Relaxed point defects in MgCO3 (R-3c)

Each is one defect in a periodic cell, named by the atoms that it adds and removes. Nearby atoms may have rearranged, and its site needn't be the most stable one. Unless it was free, the lattice is the bulk crystal's, which may come from another functional.

B in place of one C atom (BC21Mg22O66, charge -1), loosely relaxed in HSE06:
110
Lattice="-2.3131 -1.3355 9.9011 -9.2523 2.6709 -4.9505 2.3131 -9.3482 -4.9505" pbc="T T T"
Mg -6.937 -6.677 -9.892
Mg -6.971 -4.061 -7.367
O -2.917 -7.796 -6.185
B -6.94 -6.678 -6.191
O -5.57 -6.679 -6.187
C -2.284 -6.684 -6.19
O -7.625 -5.491 -6.19
O -5.263 -3.764 -6.187
O -7.991 -2.633 -6.184
Mg -4.664 -5.397 -5.004
Mg -6.942 -1.329 -4.941
O 0.634 -9.121 -3.75
C -4.623 -8.017 -3.702
O -1.287 -8.008 -3.708
C -0.002 -8.012 -3.725
O -3.981 -6.908 -3.692
O 0.639 -6.902 -3.73
O -6.294 -5.105 -3.679
O -1.672 -5.116 -3.714
O -8.221 -4 -3.695
C -6.94 -4.002 -3.702
O -3.606 -4.018 -3.729
C -2.325 -4.012 -3.723
O -6.299 -2.887 -3.719
O -8.611 -1.115 -3.706
O -3.992 -1.108 -3.712
O -5.911 0.013 -3.695
O -8.606 1.103 -3.749
Mg -6.94 -6.677 -2.489
Mg -2.315 -6.678 -2.478
Mg -9.246 -2.67 -2.474
Mg -4.633 -2.677 -2.486
Mg -6.976 1.387 -2.419
O -1.035 -1.333 -1.251
O -1.052 -9.346 -1.24
O -2.971 -8.234 -1.24
O -5.27 -6.447 -1.228
O -0.665 -6.418 -1.24
C -9.245 -5.344 -1.239
O -7.964 -5.344 -1.234
C -4.627 -5.338 -1.232
O -3.345 -5.338 -1.237
C -0.018 -5.313 -1.239
O -5.267 -4.228 -1.226
O -0.661 -4.2 -1.243
O -7.571 -2.46 -1.233
O -2.957 -2.446 -1.244
C -6.929 -1.347 -1.233
O -5.644 -1.349 -1.231
C -2.317 -1.334 -1.246
O -7.568 -0.243 -1.235
O -2.957 -0.224 -1.25
O -9.936 1.482 -1.238
Mg 0.068 -8.015 -0.059
Mg -9.279 0.054 -0.054
Mg -4.63 -8.014 0.004
Mg -6.945 -4.006 0.015
Mg -2.312 -4 0.005
Mg -4.62 -0.003 0.008
O -6.293 -7.78 1.221
O -1.655 -7.787 1.218
O -8.215 -6.664 1.207
C -6.937 -6.673 1.23
O -3.584 -6.683 1.231
C -2.3 -6.681 1.227
O -6.293 -5.56 1.247
O -1.669 -5.565 1.236
O -3.983 -3.786 1.238
C -9.257 -2.673 1.238
O -5.9 -2.667 1.243
C -4.616 -2.67 1.246
O -1.281 -2.673 1.218
C 0.001 -2.672 1.227
O -8.621 -1.56 1.225
O -6.293 0.218 1.232
O 0.629 -9.576 1.265
O -8.62 -3.785 1.253
O -3.969 -1.565 1.252
O -8.215 1.324 1.272
Mg -2.301 -9.345 2.461
Mg -4.626 -5.347 2.479
Mg -6.949 -1.333 2.464
Mg -2.245 -1.329 2.53
O -0.635 -9.125 3.708
O -3.312 -8.019 3.705
O -5.23 -6.907 3.711
O -0.634 -6.905 3.712
O -2.964 -5.146 3.713
C -6.938 -3.995 3.714
O -5.654 -3.995 3.71
C -2.324 -4.032 3.711
O -1.044 -4.04 3.71
O -7.579 -2.882 3.718
O -2.97 -2.928 3.712
O -9.892 -1.11 3.705
O -5.285 -1.107 3.711
C -9.253 0.001 3.712
O -7.971 -0.004 3.72
C -4.64 0.003 3.711
O -9.893 1.11 3.711
Mg -4.63 -2.667 4.94
Mg -2.307 -6.684 4.951
O -1.289 -5.344 6.186
O -3.999 -4.234 6.182
O -1.683 -2.449 6.201
C -6.945 -1.33 6.196
O -3.606 -1.339 6.176
C -2.319 -1.337 6.193
O -6.297 -0.222 6.188
Mg -2.314 -4.003 7.416

B in place of one C atom (BC21Mg22O66, atomic moments summing to 0.9 μB), loosely relaxed in HSE06:
110
Lattice="-2.3131 -1.3355 9.9011 -9.2523 2.6709 -4.9505 2.3131 -9.3482 -4.9505" pbc="T T T"
Mg -6.966 -4 -7.422
O -2.961 -7.794 -6.198
B -7.031 -6.661 -6.192
O -5.631 -6.689 -6.2
C -2.32 -6.683 -6.191
O -7.628 -5.473 -6.213
O -5.266 -3.797 -6.179
O -7.982 -2.643 -6.191
Mg 2.312 -9.346 -4.952
Mg -6.939 -1.341 -4.955
Mg -4.595 -5.324 -4.885
O 0.639 -9.126 -3.723
C -4.618 -8.014 -3.716
O -1.285 -8.015 -3.71
C -0.002 -8.016 -3.72
O -3.97 -6.906 -3.704
O 0.637 -6.905 -3.733
O -6.295 -5.118 -3.705
O -1.668 -5.114 -3.711
O -8.216 -4 -3.699
C -6.935 -4.006 -3.708
O -3.587 -3.994 -3.692
C -2.304 -4.001 -3.704
O -6.291 -2.897 -3.714
O -8.606 -1.11 -3.712
O -3.972 -1.114 -3.719
C -9.249 -0.002 -3.718
O -5.896 -0.012 -3.738
O -8.609 1.111 -3.725
Mg -6.944 -6.676 -2.476
Mg -2.306 -6.678 -2.47
Mg -4.626 -2.662 -2.47
Mg -6.907 1.311 -2.543
O -1.024 -9.353 -1.24
O -2.946 -8.242 -1.239
O -5.269 -6.45 -1.242
O -0.654 -6.427 -1.236
C -9.252 -5.342 -1.236
O -7.969 -5.343 -1.228
C -4.628 -5.339 -1.238
O -3.346 -5.34 -1.236
C -0.011 -5.319 -1.238
O -5.268 -4.227 -1.235
O -0.653 -4.208 -1.238
O -7.581 -2.431 -1.235
O -2.957 -2.438 -1.235
C -6.938 -1.322 -1.241
O -5.655 -1.325 -1.24
C -2.314 -1.328 -1.238
O -1.033 -1.328 -1.239
O -7.58 -0.211 -1.246
O -2.957 -0.218 -1.242
O -9.918 1.48 -1.208
Mg -4.617 -8.011 -0.011
Mg 0.012 -7.99 -0.007
Mg -6.942 -4.001 0
Mg -2.317 -4.002 0
Mg -9.273 -0.011 0.003
Mg -4.622 0 0.004
O 0.638 -9.567 1.246
O -6.284 -7.786 1.225
O -1.668 -7.784 1.234
C -6.932 -6.678 1.239
O -3.594 -6.68 1.235
C -2.311 -6.675 1.236
O -6.297 -5.565 1.234
O -1.674 -5.563 1.239
O -8.614 -3.784 1.238
O -3.987 -3.787 1.237
C -9.254 -2.672 1.238
O -5.908 -2.671 1.238
C -4.625 -2.674 1.238
O -1.278 -2.675 1.229
O -8.612 -1.562 1.239
O -3.983 -1.565 1.238
O -6.297 0.222 1.239
O -8.213 1.348 1.218
O -8.214 -6.691 1.26
Mg -2.308 -9.346 2.469
Mg -4.626 -5.349 2.473
Mg 0.001 -5.341 2.474
Mg -2.3 -1.357 2.475
Mg -6.937 -1.342 2.475
O -0.64 -9.123 3.712
O -3.352 -8.016 3.708
O -5.278 -6.909 3.719
O -0.64 -6.903 3.711
O -2.964 -5.135 3.713
C -6.935 -4.022 3.716
O -5.654 -4.018 3.716
C -2.319 -4.026 3.712
O -1.038 -4.033 3.716
O -7.581 -2.913 3.71
O -2.96 -2.917 3.711
O -9.887 -1.109 3.711
O -5.262 -1.115 3.711
C -9.247 0.001 3.709
O -7.964 0.002 3.702
C -4.618 -0.006 3.711
O -9.888 1.112 3.715
Mg -2.313 -6.683 4.947
Mg -4.618 -2.674 4.948
O -1.283 -5.342 6.188
O -3.973 -4.229 6.191
O -1.675 -2.442 6.205
C -6.926 -1.34 6.174
O -3.597 -1.332 6.182
C -2.314 -1.33 6.193
O -6.292 -0.227 6.18
Mg -2.309 -3.997 7.43

B in place of one C atom (BC21Mg22O66, charge +1), loosely relaxed in HSE06:
110
Lattice="-2.3131 -1.3355 9.9011 -9.2523 2.6709 -4.9505 2.3131 -9.3482 -4.9505" pbc="T T T"
Mg -6.868 -3.912 -7.55
O -7.172 -5.565 -6.287
O -3.041 -7.772 -6.207
B -7.096 -6.944 -6.191
C -2.379 -6.666 -6.183
O -3.009 -5.551 -6.166
O -5.254 -3.752 -6.191
O -7.932 -2.709 -6.216
O -5.856 -6.328 -6.1
Mg -6.938 -1.36 -4.989
Mg -4.57 -5.223 -4.832
O -5.877 -0.052 -3.797
C -4.632 -7.991 -3.744
O -1.27 -8.018 -3.703
C 0.011 -8.022 -3.679
O -3.988 -6.88 -3.721
O 0.651 -6.908 -3.702
O -6.311 -5.104 -3.701
O -1.669 -5.116 -3.691
O -8.238 -3.997 -3.72
C -6.952 -3.996 -3.708
O -3.561 -3.961 -3.659
C -2.277 -3.988 -3.678
O -6.31 -2.889 -3.709
O -8.598 -1.108 -3.717
O -3.943 -1.126 -3.718
C -9.251 -0.007 -3.708
O -8.614 1.116 -3.675
O 0.652 -9.134 -3.632
Mg -6.846 1.23 -2.636
Mg -6.938 -6.682 -2.479
Mg -2.303 -6.686 -2.467
Mg -4.625 -2.652 -2.455
O -5.266 -6.453 -1.251
O -7.976 -5.341 -1.256
C -6.95 -1.3 -1.256
O -5.667 -1.3 -1.26
O -7.595 -0.185 -1.268
O -0.991 -9.34 -1.208
O -2.922 -8.231 -1.215
O -0.591 -6.51 -1.216
O -3.338 -5.352 -1.235
C 0.037 -5.387 -1.236
C -4.621 -5.345 -1.244
O -0.615 -4.287 -1.229
O -5.257 -4.231 -1.249
O -2.951 -2.451 -1.23
O -7.589 -2.41 -1.244
C -2.312 -1.342 -1.22
O -1.03 -1.338 -1.22
O -2.957 -0.231 -1.209
Mg -4.619 -8.009 -0.021
Mg -6.923 -4 -0.041
Mg -2.312 -4.022 -0.008
Mg -9.288 -0.083 0.019
Mg -4.638 0.016 0
Mg -0.007 -0.004 0.001
Mg -0.153 -7.983 0.163
O 0.651 -9.56 1.201
O -6.291 -7.798 1.231
O -8.214 -6.685 1.211
C -6.932 -6.684 1.219
O -6.298 -5.574 1.219
O -1.695 -5.579 1.244
O -8.58 -3.752 1.176
O -3.992 -3.78 1.228
C -9.241 -2.654 1.222
O -5.922 -2.674 1.219
C -4.641 -2.676 1.218
O -1.277 -2.688 1.217
O -4.006 -1.56 1.215
O -8.605 -1.543 1.249
O -6.303 0.249 1.234
O -8.229 1.36 1.152
O -1.748 -7.791 1.325
O -3.645 -6.657 1.25
C -2.369 -6.666 1.278
Mg -2.389 -1.418 2.447
Mg -2.345 -9.367 2.519
Mg -4.657 -5.328 2.483
Mg -0.012 -5.339 2.484
Mg -6.915 -1.316 2.467
O -0.648 -9.13 3.719
O -3.413 -8.033 3.731
C -0.007 -8.018 3.712
O -0.651 -6.911 3.718
O -2.988 -5.172 3.714
C -2.343 -4.064 3.715
O -1.062 -4.074 3.724
C -6.925 -3.977 3.707
O -5.645 -3.983 3.722
O -2.989 -2.957 3.706
O -7.567 -2.87 3.689
O -0.79 -1.354 3.71
O -9.886 -1.106 3.722
O -5.228 -1.103 3.707
C -9.248 0.007 3.703
O -7.965 0.015 3.684
C -4.592 0.008 3.726
O -9.895 1.114 3.709
Mg -2.329 -6.697 4.951
Mg -4.597 -2.675 4.959
O -1.266 -5.349 6.196
O -3.937 -4.226 6.208
O -1.678 -2.437 6.215
C -6.906 -1.363 6.15
O -3.592 -1.312 6.196
C -2.312 -1.328 6.188
O -6.299 -0.238 6.181
Mg -2.299 -4.011 7.451
